Relaxed crystal structures

NaV2O4 (Cmcm), relaxed in r2SCAN:
{"group": "Cmcm", "cell": {"a": 2.929, "b": 9.684, "c": 9.798}, "sites": [["Na", "4c", 0, 0.3881, 0.25], ["V", "8f", 0, 0.1335, 0.0711], ["O", "4b", 0, 0.5, 0], ["O", "4c", 0, 0.0774, 0.25], ["O", "8f", 0, 0.2319, 0.6032]]}

NaV3O6 (P63/m), relaxed in r2SCAN:
{"group": "P6_3/m", "cell": {"a": 9.216, "c": 2.864}, "sites": [["Na", "2d", "2/3", "1/3", 0.25], ["V", "6h", 0.9915, 0.3459, 0.25], ["O", "6h", 0.117, 0.5962, 0.25], ["O", "6h", 0.3253, 0.2026, 0.25]]}

NaV3O5 (Cmcm), relaxed in r2SCAN:
{"group": "Cmcm", "cell": {"a": 2.938, "b": 9.794, "c": 12.686}, "sites": [["Na", "4c", 0, 0.5153, 0.25], ["V", "4a", 0, 0, 0], ["V", "8f", 0, 0.264, 0.1135], ["O", "4c", 0, 0.2106, 0.25], ["O", "8f", 0, 0.36, 0.5448], ["O", "8f", 0, 0.0998, 0.6312]]}

Na2V3O7 (C2/m), relaxed in r2SCAN:
{"group": "C2/m", "cell": {"a": 9.821, "b": 2.862, "c": 8.951, "beta": 106.05}, "sites": [["Na", "4i", 0.6944, 0, 0.3015], ["V", "4i", 0.8897, 0, 0.0858], ["V", "2c", 0, 0, 0.5], ["O", "2b", 0, 0.5, 0], ["O", "4i", -0.0075, 0, 0.2738], ["O", "4i", 0.2637, 0, 0.1189], ["O", "4i", 0.3689, 0, 0.463]]}

NaV3O6 (P21/c), relaxed in r2SCAN:
{"group": "P2_1/a", "cell": {"a": 10.724, "b": 10.608, "c": 8.533, "beta": 121.99}, "sites": [["Na", "4e", 0.2416, 0.3449, 0.5598], ["Na", "4e", 0.2414, 0.3464, 0.9289], ["V", "4e", 0.0927, 0.6006, 0.1436], ["V", "4e", 0.0881, 0.6049, 0.4769], ["V", "4e", 0.0833, 0.6035, 0.8062], ["V", "4e", 0.0651, 0.1185, 0.1222], ["V", "4e", 0.0518, 0.1145, 0.4497], ["V", "4e", 0.06, 0.114, 0.796], ["O", "4e", 0.2964, 0.6453, 0.2818], ["O", "4e", 0.2949, 0.6418, 0.6077], ["O", "4e", 0.2902, 0.6437, 0.947], ["O", "4e", 0.3884, 0.9801, 0.3423], ["O", "4e", 0.3893, 0.9832, 0.6759], ["O", "4e", 0.3909, 0.9822, 0.0106], ["O", "4e", 0.4808, 0.2153, 0.4037], ["O", "4e", 0.4774, 0.2175, 0.737], ["O", "4e", 0.4757, 0.218, 0.0655], ["O", "4e", 0.0807, 0.9305, 0.1358], ["O", "4e", 0.0729, 0.9284, 0.4652], ["O", "4e", 0.074, 0.9296, 0.8005]]}

NaV3O6 (P-6), relaxed in r2SCAN:
{"group": "P-6", "cell": {"a": 8.907, "c": 3}, "sites": [["Na", "1e", "2/3", "1/3", 0], ["Na", "1b", 0, 0, 0.5], ["V", "3j", 1.0177, 0.3709, 0], ["V", "3k", -0.0033, 0.6484, 0.5], ["O", "3j", 0.1228, 0.5992, 0], ["O", "3j", 0.3109, 0.1914, 0], ["O", "3k", 0.8851, 0.4022, 0.5], ["O", "3k", 0.6937, 0.8102, 0.5]]}
